Relaxed structures: Fm-3m CoSi2(111) on P21/c Pd7Se2(100)

9 cells of CoSi2(111) on 2 of Pd7Se2(100), with [1-10] along [010]; the film is strained by −3.0% and −4.7% in the plane and +3.5% along its normal. The learned potential PET-MAD placed the film on the substrate, for up to three pairs of terminations. DFT then relaxed up to 6 Å on each side of the interface, with the rest of the substrate held and the rest of the film rigid, and the same atoms of each slab alone.

The interface (36 Co, 84 Pd, 24 Se and 72 Si atoms), relaxed in r2SCAN+rVV10:
216
Lattice="-10.7283 0 0 -5.3641 -9.4575 0 0 0 43.2" pbc="T T F"
Se -12.131 -6.902 7.56
Se -6.767 -6.902 7.56
Se -6.631 -2.182 7.556
Se -1.267 -2.182 7.556
Pd -13.568 -8.829 7.871
Pd -8.204 -8.829 7.871
Pd -10.565 -4.116 7.864
Pd -5.201 -4.116 7.864
Pd -14.241 -6.339 8.755
Pd -8.877 -6.339 8.755
Pd -9.892 -1.619 8.755
Pd -4.528 -1.619 8.755
Pd -10.752 -8.406 8.982
Pd -5.388 -8.406 8.982
Pd -8.02 -3.678 8.977
Pd -2.656 -3.678 8.977
Pd -11.572 -5.785 9.667
Pd -6.208 -5.785 9.667
Pd -7.201 -1.06 9.659
Pd -1.837 -1.06 9.659
Se -9.447 -4.861 10.613
Se -4.083 -4.861 10.613
Se -9.327 -0.135 10.611
Se -3.963 -0.135 10.611
Pd -12.912 -7.894 10.745
Pd -7.548 -7.894 10.745
Pd -11.228 -3.162 10.747
Pd -5.863 -3.162 10.747
Pd -10.148 -7.202 11.746
Pd -4.784 -7.202 11.746
Pd -8.626 -2.471 11.745
Pd -3.261 -2.471 11.745
Pd -12.885 -5.277 12.101
Pd -7.521 -5.277 12.101
Pd -5.889 -0.548 12.1
Pd -0.525 -0.548 12.1
Pd -13.843 -9.336 13.024
Pd -8.479 -9.336 13.024
Pd -10.295 -4.608 13.024
Pd -4.931 -4.608 13.024
Se -12.187 -7.494 13.133
Se -6.823 -7.494 13.133
Se -11.951 -2.766 13.133
Se -6.587 -2.766 13.133
Pd -14.253 -6.753 14.253
Pd -8.889 -6.753 14.253
Pd -9.886 -2.024 14.253
Pd -4.522 -2.024 14.253
Pd -10.728 -8.742 14.655
Pd -5.364 -8.742 14.655
Pd -8.046 -4.013 14.655
Pd -2.682 -4.013 14.655
Pd -11.57 -6.002 15.058
Pd -6.206 -6.002 15.058
Pd -7.204 -1.273 15.058
Pd -1.84 -1.273 15.058
Se -9.505 -5.261 16.178
Se -4.141 -5.261 16.178
Se -9.269 -0.532 16.178
Se -3.905 -0.532 16.178
Pd -12.978 -8.148 16.286
Pd -7.613 -8.148 16.286
Pd -11.161 -3.419 16.286
Pd -5.797 -3.419 16.286
Pd -10.197 -7.5 17.26
Pd -4.833 -7.5 17.26
Pd -8.577 -2.771 17.26
Pd -3.213 -2.771 17.26
Pd -12.879 -5.613 17.607
Pd -7.515 -5.613 17.607
Pd -5.895 -0.885 17.607
Pd -0.531 -0.885 17.607
Pd -10.306 -4.942 18.484
Pd -4.898 -4.935 18.531
Pd -8.551 -0.228 18.516
Se -6.793 -7.883 18.637
Se -11.946 -3.081 18.645
Pd -3.15 -0.256 18.575
Se -12.174 -7.865 18.71
Se -6.569 -3.061 18.674
Pd -14.291 -7.091 19.767
Pd -4.548 -2.421 19.844
Pd -8.867 -7.28 19.954
Pd -10.158 -2.247 20.022
Pd -8.107 -4.262 20.085
Pd -2.576 -4.348 20.17
Pd -10.834 -9.186 20.292
Pd -6.28 -6.346 20.469
Pd -6.417 -9.395 20.719
Pd -7.495 -1.624 20.676
Se -10.069 -5.42 20.848
Se -14.72 -9.413 20.872
Se -3.362 -0.706 21.122
Pd -12.012 -6.931 21.402
Se -4.212 -5.46 21.517
Pd -5.986 -3.72 21.738
Pd -1.806 -2.513 22.066
Pd -9.774 -8.141 22.787
Pd -8.291 -5.632 22.787
Pd -13.716 -8.464 22.915
Pd -11.096 -4.726 22.91
Pd -10.032 -1.386 22.855
Pd -6.124 -0.95 22.892
Pd -6.002 -7.261 22.995
Pd -2.149 -0.094 23.35
Pd -7.916 -2.995 23.587
Pd -13.637 -5.75 23.677
Si -11.634 -7.145 23.774
Si -6.217 -4.79 23.766
Pd -4.337 -3.009 23.799
Si -2.063 -3.575 24.152
Si -8.134 -7.263 24.542
Si -7.956 -0.683 24.501
Si -4.45 -0.611 24.555
Si -9.769 -4.074 24.686
Si -4.474 -7.25 24.769
Si -0.6 -0.981 24.755
Co -10.175 -7.974 25.438
Co -13.114 -7.947 25.419
Co -11.646 -5.286 25.41
Co -7.795 -4.965 25.44
Co -6.25 -2.022 25.422
Co -2.63 -1.784 25.43
Co -6.332 -8.317 25.484
Co -4.765 -5.024 25.508
Co -9.545 -1.976 25.489
Si -15.052 -9.254 26.309
Si -11.538 -3.011 26.3
Si -11.635 -9.388 26.368
Si -8.223 -9.17 26.361
Si -13.545 -5.955 26.412
Si -9.7 -6 26.354
Si -4.403 -2.941 26.4
Si -6.287 -6.259 26.464
Si -7.899 -3.023 26.541
Si -2.627 -1.865 27.749
Si -6.258 -8.296 27.812
Si -13.359 -8.118 27.77
Si -9.911 -8.135 27.796
Si -11.623 -5.053 27.765
Si -9.754 -1.903 27.806
Si -6.192 -1.908 27.835
Si -7.985 -5.069 27.868
Si -4.52 -5.023 27.853
Co -15.126 -9.261 28.617
Co -8.105 -9.251 28.648
Co -9.819 -6.074 28.648
Co -11.582 -2.953 28.604
Co -11.636 -9.278 28.654
Co -6.241 -6.185 28.706
Co -13.413 -6.074 28.683
Co -7.985 -2.982 28.735
Co -4.4 -2.938 28.681
Si -0.881 -0.858 29.539
Si -11.611 -7.174 29.565
Si -8.057 -7.188 29.593
Si -4.434 -7.201 29.59
Si -6.198 -4.054 29.591
Si -9.816 -4.012 29.591
Si -2.633 -4.011 29.588
Si -8.025 -0.894 29.604
Si -4.475 -0.872 29.603
Si -15.189 -9.269 31.025
Si -11.613 -9.269 31.025
Si -8.037 -9.269 31.025
Si -13.401 -6.116 31.025
Si -9.825 -6.116 31.025
Si -6.249 -6.116 31.025
Si -11.613 -2.964 31.025
Si -8.037 -2.964 31.025
Si -4.461 -2.964 31.025
Co -11.615 -7.183 31.883
Co -8.039 -7.183 31.883
Co -4.463 -7.183 31.883
Co -9.827 -4.031 31.883
Co -6.251 -4.031 31.883
Co -2.675 -4.031 31.883
Co -8.039 -0.878 31.883
Co -4.463 -0.878 31.883
Co -0.886 -0.878 31.883
Si -13.402 -8.25 32.736
Si -9.825 -8.25 32.736
Si -6.249 -8.25 32.736
Si -11.613 -5.097 32.736
Si -8.037 -5.097 32.736
Si -4.461 -5.097 32.736
Si -9.825 -1.945 32.736
Si -6.249 -1.945 32.736
Si -2.673 -1.945 32.736
Si -11.615 -7.184 34.184
Si -8.039 -7.184 34.184
Si -4.463 -7.184 34.184
Si -9.827 -4.032 34.184
Si -6.251 -4.032 34.184
Si -2.675 -4.032 34.184
Si -8.039 -0.879 34.184
Si -4.463 -0.879 34.184
Si -0.887 -0.879 34.184
Co -13.404 -8.247 35.057
Co -9.828 -8.247 35.057
Co -6.252 -8.247 35.057
Co -11.616 -5.094 35.057
Co -8.04 -5.094 35.057
Co -4.464 -5.094 35.057
Co -9.828 -1.942 35.057
Co -6.252 -1.942 35.057
Co -2.676 -1.942 35.057
Si -15.192 -9.315 35.75
Si -11.616 -9.315 35.75
Si -8.04 -9.315 35.75
Si -13.404 -6.162 35.75
Si -9.828 -6.162 35.75
Si -6.252 -6.162 35.75
Si -11.616 -3.01 35.75
Si -8.04 -3.01 35.75
Si -4.464 -3.01 35.75

The strained slab of Fm-3m CoSi2(111) alone (36 Co and 72 Si atoms), relaxed in r2SCAN+rVV10:
108
Lattice="-10.7283 0 0 -5.3641 -9.4575 0 0 0 24" pbc="T T F"
Si -11.57 -7.126 6.406
Si -7.994 -7.126 6.406
Si -4.418 -7.126 6.406
Si -9.783 -3.973 6.406
Si -6.206 -3.973 6.406
Si -2.63 -3.973 6.406
Si -7.994 -0.821 6.406
Si -4.418 -0.821 6.406
Si -0.842 -0.821 6.406
Co -13.359 -8.195 7.163
Co -9.783 -8.195 7.163
Co -6.207 -8.195 7.163
Co -11.571 -5.042 7.163
Co -7.995 -5.042 7.163
Co -4.419 -5.042 7.163
Co -9.783 -1.89 7.163
Co -6.207 -1.89 7.163
Co -2.631 -1.89 7.163
Si -15.15 -9.261 8.057
Si -11.574 -9.261 8.057
Si -7.998 -9.261 8.057
Si -13.362 -6.109 8.057
Si -9.786 -6.109 8.057
Si -6.21 -6.109 8.057
Si -11.574 -2.956 8.057
Si -7.998 -2.956 8.057
Si -4.422 -2.956 8.057
Si -13.369 -8.196 9.484
Si -9.793 -8.196 9.484
Si -6.217 -8.196 9.484
Si -11.581 -5.044 9.484
Si -8.005 -5.044 9.484
Si -4.429 -5.044 9.484
Si -9.793 -1.891 9.484
Si -6.217 -1.891 9.484
Si -2.64 -1.891 9.484
Co -15.156 -9.267 10.376
Co -11.58 -9.267 10.376
Co -8.004 -9.267 10.376
Co -13.368 -6.114 10.376
Co -9.792 -6.114 10.376
Co -6.216 -6.114 10.376
Co -11.58 -2.962 10.376
Co -8.004 -2.962 10.376
Co -4.428 -2.962 10.376
Si -11.577 -7.185 11.282
Si -8.001 -7.185 11.282
Si -4.425 -7.185 11.282
Si -9.789 -4.032 11.282
Si -6.213 -4.032 11.282
Si -2.637 -4.032 11.282
Si -8.001 -0.88 11.282
Si -4.425 -0.88 11.282
Si -0.849 -0.88 11.282
Si -15.177 -9.282 12.721
Si -11.601 -9.282 12.721
Si -8.025 -9.282 12.721
Si -13.389 -6.129 12.721
Si -9.813 -6.129 12.721
Si -6.237 -6.129 12.721
Si -11.601 -2.977 12.721
Si -8.025 -2.977 12.721
Si -4.449 -2.977 12.721
Co -11.603 -7.196 13.579
Co -8.027 -7.196 13.579
Co -4.451 -7.196 13.579
Co -9.815 -4.044 13.579
Co -6.239 -4.044 13.579
Co -2.663 -4.044 13.579
Co -8.027 -0.891 13.579
Co -4.451 -0.891 13.579
Co -0.875 -0.891 13.579
Si -13.39 -8.263 14.432
Si -9.814 -8.263 14.432
Si -6.237 -8.263 14.432
Si -11.602 -5.111 14.432
Si -8.025 -5.111 14.432
Si -4.449 -5.111 14.432
Si -9.814 -1.958 14.432
Si -6.237 -1.958 14.432
Si -2.661 -1.958 14.432
Si -11.603 -7.197 15.88
Si -8.027 -7.197 15.88
Si -4.451 -7.197 15.88
Si -9.815 -4.045 15.88
Si -6.239 -4.045 15.88
Si -2.663 -4.045 15.88
Si -8.027 -0.892 15.88
Si -4.451 -0.892 15.88
Si -0.875 -0.892 15.88
Co -13.392 -8.26 16.754
Co -9.816 -8.26 16.754
Co -6.24 -8.26 16.754
Co -11.604 -5.107 16.754
Co -8.028 -5.107 16.754
Co -4.452 -5.107 16.754
Co -9.816 -1.955 16.754
Co -6.24 -1.955 16.754
Co -2.664 -1.955 16.754
Si -15.18 -9.328 17.447
Si -11.604 -9.328 17.447
Si -8.028 -9.328 17.447
Si -13.392 -6.175 17.447
Si -9.816 -6.175 17.447
Si -6.24 -6.175 17.447
Si -11.604 -3.023 17.447
Si -8.028 -3.023 17.447
Si -4.452 -3.023 17.447

The interface (36 Co, 84 Pd, 24 Se and 72 Si atoms), relaxed in r2SCAN+rVV10:
216
Lattice="-10.7283 0 0 -5.3641 -9.4575 0 0 0 43.2" pbc="T T F"
Pd -12.711 -5.345 7.521
Pd -7.347 -5.345 7.521
Pd -6.066 -0.617 7.528
Pd -0.702 -0.617 7.528
Se -12.217 -7.72 8.005
Se -6.853 -7.72 8.005
Se -11.926 -2.993 8.003
Se -6.561 -2.993 8.003
Pd -14.015 -9.35 8.22
Pd -8.651 -9.35 8.22
Pd -10.127 -4.621 8.216
Pd -4.763 -4.621 8.216
Pd -14.214 -6.822 9.349
Pd -8.85 -6.822 9.349
Pd -9.926 -2.096 9.35
Pd -4.561 -2.096 9.35
Pd -10.755 -8.765 9.82
Pd -5.391 -8.765 9.82
Pd -8.022 -4.036 9.815
Pd -2.658 -4.036 9.815
Pd -11.56 -6.121 10.057
Pd -6.196 -6.121 10.057
Pd -7.218 -1.393 10.058
Pd -1.854 -1.393 10.058
Se -9.538 -5.349 11.197
Se -4.173 -5.349 11.197
Se -9.239 -0.622 11.197
Se -3.875 -0.622 11.197
Pd -12.964 -8.216 11.363
Pd -7.6 -8.216 11.363
Pd -11.18 -3.487 11.363
Pd -5.815 -3.487 11.363
Pd -10.164 -7.542 12.343
Pd -4.8 -7.542 12.343
Pd -8.611 -2.812 12.342
Pd -3.247 -2.812 12.342
Pd -12.879 -5.613 12.634
Pd -7.515 -5.613 12.634
Pd -5.895 -0.885 12.634
Pd -0.531 -0.885 12.634
Pd -10.295 -4.965 13.608
Pd -4.931 -4.965 13.608
Pd -8.479 -0.237 13.608
Pd -3.115 -0.237 13.608
Se -12.187 -7.852 13.716
Se -6.823 -7.852 13.716
Se -11.951 -3.123 13.716
Se -6.587 -3.123 13.716
Pd -14.253 -7.111 14.836
Pd -8.889 -7.111 14.836
Pd -9.886 -2.382 14.836
Pd -4.522 -2.382 14.836
Pd -10.728 -9.1 15.239
Pd -5.364 -9.1 15.239
Pd -8.046 -4.371 15.239
Pd -2.682 -4.371 15.239
Pd -11.571 -6.36 15.642
Pd -6.206 -6.36 15.642
Pd -7.204 -1.631 15.642
Pd -1.84 -1.631 15.642
Se -9.505 -5.619 16.762
Se -4.141 -5.619 16.762
Se -9.27 -0.89 16.762
Se -3.905 -0.89 16.762
Pd -12.978 -8.505 16.87
Pd -7.613 -8.505 16.87
Pd -11.161 -3.777 16.87
Pd -5.797 -3.777 16.87
Pd -10.197 -7.857 17.843
Pd -4.833 -7.857 17.843
Pd -8.577 -3.129 17.843
Pd -3.213 -3.129 17.843
Pd -5.918 -1.146 18.134
Pd -7.513 -6.07 18.155
Pd -12.863 -5.779 18.169
Pd -11.258 -1.18 18.214
Pd -10.242 -5.24 19.135
Pd -8.555 -0.509 19.119
Se -12.394 -7.973 19.164
Pd -5 -5.266 19.171
Se -6.471 -3.359 19.159
Pd -3.096 -0.567 19.2
Se -11.892 -3.349 19.285
Se -6.705 -8.229 19.4
Pd -14.373 -7.29 20.284
Pd -8.785 -7.425 20.395
Pd -10.932 -9.197 20.532
Pd -4.53 -2.626 20.526
Pd -7.76 -4.743 20.637
Pd -9.887 -2.745 20.619
Pd -2.666 -4.57 20.758
Pd -7.243 -1.99 20.942
Pd -15.972 -9.433 20.958
Pd -1.674 -1.897 21.435
Pd -6.203 -6.815 21.468
Se -9.909 -5.581 21.566
Pd -12.1 -6.831 21.79
Se -3.745 -0.63 21.804
Se -4.253 -5.552 22.27
Se -8.933 -1.061 22.371
Pd -5.941 -3.773 22.811
Pd -14.384 -7.96 22.923
Pd -11.628 -4.177 22.947
Pd -9.861 -7.833 22.953
Pd -6.241 -0.745 23.053
Pd -8.713 -3.945 23.164
Pd -6.756 -8.925 23.449
Pd -3.389 -2.903 23.499
Si -1.183 -1.898 23.786
Si -12.088 -8.037 23.918
Si -6.909 -4.936 24.627
Si -3.104 -5.068 24.683
Si -4.966 -8.135 24.842
Si -10.365 -4.918 24.808
Si -8.652 -1.786 24.768
Si -5.041 -1.686 24.794
Si -8.601 -8.092 24.857
Co -13.645 -7.224 25.45
Co -2.839 -0.937 25.427
Co -10.57 -7.113 25.517
Co -4.917 -3.855 25.461
Co -12.237 -3.521 25.46
Co -10.773 -0.921 25.496
Co -6.767 -7.017 25.559
Co -6.843 -0.521 25.571
Co -8.572 -3.864 25.702
Si -4.881 -6 26.287
Si -14.131 -9.265 26.388
Si -10.242 -9.199 26.396
Si -8.644 -6.014 26.396
Si -12.155 -5.801 26.387
Si -6.756 -2.741 26.378
Si -10.359 -2.858 26.513
Si -6.822 -9.047 26.556
Si -3.269 -2.801 26.565
Si -13.895 -7.102 27.779
Si -5.037 -3.911 27.817
Si -10.42 -7.044 27.858
Si -6.775 -6.966 27.872
Si -8.549 -3.884 27.934
Si -12.185 -3.838 27.913
Si -10.441 -0.761 27.923
Si -6.815 -0.693 27.861
Si -3.195 -0.731 27.924
Co -4.924 -5.98 28.648
Co -14.005 -9.141 28.704
Co -10.357 -9.125 28.707
Co -8.61 -5.991 28.721
Co -12.206 -5.94 28.695
Co -6.755 -2.786 28.715
Co -6.814 -9.074 28.775
Co -10.383 -2.827 28.762
Co -3.269 -2.812 28.764
Si -12.179 -8.053 29.591
Si -5.018 -8.03 29.645
Si -10.386 -4.912 29.631
Si -6.775 -4.907 29.594
Si -8.578 -1.76 29.625
Si -1.452 -1.739 29.641
Si -8.605 -8.038 29.659
Si -3.227 -4.871 29.665
Si -5.013 -1.718 29.669
Si -13.946 -9.11 31.079
Si -10.37 -9.11 31.079
Si -6.794 -9.11 31.079
Si -12.158 -5.957 31.079
Si -8.582 -5.957 31.079
Si -5.006 -5.957 31.079
Si -10.37 -2.805 31.079
Si -6.794 -2.805 31.079
Si -3.218 -2.805 31.079
Co -12.16 -8.043 31.937
Co -8.584 -8.043 31.937
Co -5.008 -8.043 31.937
Co -10.372 -4.89 31.937
Co -6.796 -4.89 31.937
Co -3.22 -4.89 31.937
Co -8.584 -1.738 31.937
Co -5.008 -1.738 31.937
Co -1.432 -1.738 31.937
Si -13.947 -6.976 32.789
Si -10.37 -6.976 32.789
Si -6.794 -6.976 32.789
Si -12.159 -3.823 32.789
Si -8.582 -3.823 32.789
Si -5.006 -3.823 32.789
Si -10.371 -0.671 32.789
Si -6.794 -0.671 32.789
Si -3.218 -0.671 32.789
Si -12.16 -8.042 34.238
Si -8.584 -8.042 34.238
Si -5.008 -8.042 34.238
Si -10.372 -4.889 34.238
Si -6.796 -4.889 34.238
Si -3.22 -4.889 34.238
Si -8.584 -1.737 34.238
Si -5.008 -1.737 34.238
Si -1.432 -1.737 34.238
Co -13.949 -6.979 35.111
Co -10.373 -6.979 35.111
Co -6.797 -6.979 35.111
Co -12.161 -3.826 35.111
Co -8.585 -3.826 35.111
Co -5.009 -3.826 35.111
Co -10.373 -0.674 35.111
Co -6.797 -0.674 35.111
Co -3.221 -0.674 35.111
Si -13.949 -9.064 35.804
Si -10.373 -9.064 35.804
Si -6.797 -9.064 35.804
Si -12.161 -5.911 35.804
Si -8.585 -5.911 35.804
Si -5.009 -5.911 35.804
Si -10.373 -2.759 35.804
Si -6.797 -2.759 35.804
Si -3.221 -2.759 35.804

The interface (36 Co, 84 Pd, 24 Se and 72 Si atoms), relaxed in r2SCAN+rVV10:
216
Lattice="-10.7283 0 0 -5.3641 -9.4575 0 0 0 43.2" pbc="T T F"
Se -11.568 -8.361 7.528
Se -6.203 -8.361 7.528
Se -12.584 -3.632 7.522
Se -7.22 -3.632 7.522
Pd -9.924 -6.654 7.979
Pd -4.56 -6.654 7.979
Pd -12.642 -6.107 8.016
Pd -7.277 -6.107 8.016
Pd -8.86 -1.925 7.97
Pd -3.495 -1.925 7.97
Pd -11.504 -1.378 8.021
Pd -6.14 -1.378 8.021
Pd -13.553 -8.808 8.765
Pd -8.189 -8.808 8.765
Pd -10.593 -4.074 8.766
Pd -5.229 -4.074 8.766
Pd -10.706 -8.71 9.849
Pd -5.341 -8.71 9.849
Pd -8.078 -3.982 9.845
Pd -2.714 -3.982 9.845
Pd -14.097 -6.691 10.324
Pd -8.733 -6.691 10.324
Pd -10.043 -1.962 10.324
Pd -4.679 -1.962 10.324
Pd -11.447 -6.047 10.557
Pd -6.083 -6.047 10.557
Pd -7.329 -1.323 10.56
Pd -1.965 -1.323 10.56
Se -9.483 -4.934 11.697
Se -4.119 -4.934 11.697
Se -9.294 -0.202 11.694
Se -3.929 -0.202 11.694
Pd -12.658 -8.277 11.802
Pd -7.294 -8.277 11.802
Pd -11.483 -3.549 11.8
Pd -6.119 -3.549 11.8
Pd -10.197 -7.5 12.76
Pd -4.833 -7.5 12.76
Pd -8.577 -2.771 12.76
Pd -3.213 -2.771 12.76
Pd -12.879 -5.613 13.107
Pd -7.515 -5.613 13.107
Pd -5.895 -0.885 13.107
Pd -0.531 -0.885 13.107
Pd -10.295 -4.965 14.081
Pd -4.931 -4.965 14.081
Pd -8.479 -0.237 14.081
Pd -3.115 -0.237 14.081
Se -12.187 -7.852 14.189
Se -6.823 -7.852 14.189
Se -11.951 -3.123 14.189
Se -6.587 -3.123 14.189
Pd -14.253 -7.111 15.309
Pd -8.889 -7.111 15.309
Pd -9.886 -2.382 15.309
Pd -4.522 -2.382 15.309
Pd -10.728 -9.1 15.712
Pd -5.364 -9.1 15.712
Pd -8.046 -4.371 15.712
Pd -2.682 -4.371 15.712
Pd -11.571 -6.36 16.114
Pd -6.206 -6.36 16.114
Pd -7.204 -1.631 16.114
Pd -1.84 -1.631 16.114
Se -9.505 -5.619 17.235
Se -4.141 -5.619 17.235
Se -9.27 -0.89 17.235
Se -3.905 -0.89 17.235
Pd -12.978 -8.505 17.343
Pd -7.613 -8.505 17.343
Pd -11.161 -3.777 17.343
Pd -5.797 -3.777 17.343
Pd -4.901 -7.828 18.224
Pd -10.169 -7.753 18.324
Pd -8.459 -3.164 18.297
Pd -3.27 -3.083 18.359
Pd -12.812 -5.851 18.52
Pd -7.478 -5.952 18.619
Pd -6 -1.501 18.678
Pd -11.327 -1.351 18.731
Pd -4.987 -5.218 19.506
Se -6.805 -8.569 19.645
Pd -10.169 -5.337 19.606
Se -11.907 -8.776 19.662
Pd -3.479 -0.568 19.67
Se -12.026 -3.645 19.75
Pd -13.865 -7.611 20.298
Se -7.163 -3.026 20.447
Pd -8.602 -7.509 20.844
Pd -9.727 -2.944 20.844
Pd -4.775 -2.724 21.01
Pd -8.021 -0.765 21.06
Pd -2.861 -4.899 21.237
Pd -10.801 -0.164 21.311
Pd -7.026 -5.344 21.461
Pd -2.043 -2.077 21.456
Se -4.83 -6.535 21.589
Pd -10.73 -9.318 21.822
Se -10.376 -6.255 21.84
Pd -14.364 -8.381 22.944
Pd -6.88 -7.939 23.05
Pd -8.956 -4.556 23.125
Pd -4.894 -4.518 23.14
Pd -11.697 -4.068 23.056
Pd -6.768 -2.165 23.05
Se -10.386 -1.846 23.071
Se -3.571 -1.133 23.069
Pd -12.27 -6.737 23.573
Si -12.243 -9.222 23.734
Si -6.944 -5.714 23.976
Si -8.64 -8.728 24.694
Si -3.46 -5.758 24.702
Si -8.496 -2.74 24.736
Si -5.136 -8.769 24.754
Si -10.319 -5.764 24.774
Si -5.19 -2.745 24.776
Si -12.255 -2.751 24.891
Co -10.767 -8.048 25.42
Co -3.316 -1.584 25.449
Co -13.701 -8.029 25.458
Co -10.422 -1.525 25.466
Co -6.885 -1.252 25.508
Co -6.881 -7.566 25.613
Co -12.245 -4.886 25.556
Co -8.405 -4.866 25.639
Co -5.374 -4.894 25.633
Si -1.528 -0.395 26.334
Si -3.393 -3.759 26.366
Si -10.368 -3.72 26.382
Si -8.835 -6.902 26.462
Si -4.906 -6.919 26.451
Si -6.875 -3.497 26.515
Si -8.708 -0.513 26.518
Si -5.027 -0.524 26.485
Si -12.23 -6.845 26.616
Si -10.488 -1.592 27.827
Si -3.262 -1.62 27.808
Si -13.987 -7.925 27.942
Si -10.475 -7.931 27.933
Si -6.875 -7.839 27.895
Si -8.624 -4.76 27.929
Si -5.131 -4.77 27.92
Si -12.237 -4.735 27.877
Si -6.865 -1.522 27.924
Co -10.443 -3.667 28.7
Co -3.312 -3.681 28.693
Co -1.524 -0.503 28.676
Co -5.046 -6.854 28.758
Co -12.232 -6.826 28.814
Co -8.703 -6.845 28.764
Co -6.873 -3.627 28.782
Co -8.696 -0.541 28.764
Co -5.037 -0.539 28.751
Si -6.873 -5.763 29.63
Si -1.515 -2.597 29.638
Si -12.235 -8.937 29.664
Si -8.647 -8.914 29.678
Si -5.106 -8.926 29.672
Si -10.456 -5.733 29.674
Si -3.294 -5.74 29.672
Si -8.678 -2.606 29.678
Si -5.067 -2.604 29.671
Si -12.226 -6.826 31.106
Si -8.65 -6.826 31.106
Si -5.074 -6.826 31.106
Si -10.438 -3.673 31.106
Si -6.862 -3.673 31.106
Si -3.286 -3.673 31.106
Si -8.65 -0.52 31.106
Si -5.074 -0.52 31.106
Si -1.498 -0.52 31.106
Co -12.228 -8.911 31.963
Co -8.652 -8.911 31.963
Co -5.076 -8.911 31.963
Co -10.44 -5.758 31.963
Co -6.864 -5.758 31.963
Co -3.288 -5.758 31.963
Co -8.652 -2.606 31.963
Co -5.076 -2.606 31.963
Co -1.5 -2.606 31.963
Si -14.015 -7.844 32.816
Si -10.439 -7.844 32.816
Si -6.863 -7.844 32.816
Si -12.227 -4.692 32.816
Si -8.651 -4.692 32.816
Si -5.074 -4.692 32.816
Si -10.439 -1.539 32.816
Si -6.863 -1.539 32.816
Si -3.287 -1.539 32.816
Si -12.228 -8.91 34.265
Si -8.652 -8.91 34.265
Si -5.076 -8.91 34.265
Si -10.44 -5.758 34.265
Si -6.864 -5.758 34.265
Si -3.288 -5.758 34.265
Si -8.652 -2.605 34.265
Si -5.076 -2.605 34.265
Si -1.5 -2.605 34.265
Co -14.017 -7.847 35.138
Co -10.441 -7.847 35.138
Co -6.865 -7.847 35.138
Co -12.229 -4.695 35.138
Co -8.653 -4.695 35.138
Co -5.077 -4.695 35.138
Co -10.441 -1.542 35.138
Co -6.865 -1.542 35.138
Co -3.289 -1.542 35.138
Si -12.229 -6.779 35.831
Si -8.653 -6.779 35.831
Si -5.077 -6.779 35.831
Si -10.441 -3.627 35.831
Si -6.865 -3.627 35.831
Si -3.289 -3.627 35.831
Si -8.653 -0.474 35.831
Si -5.077 -0.474 35.831
Si -1.501 -0.474 35.831
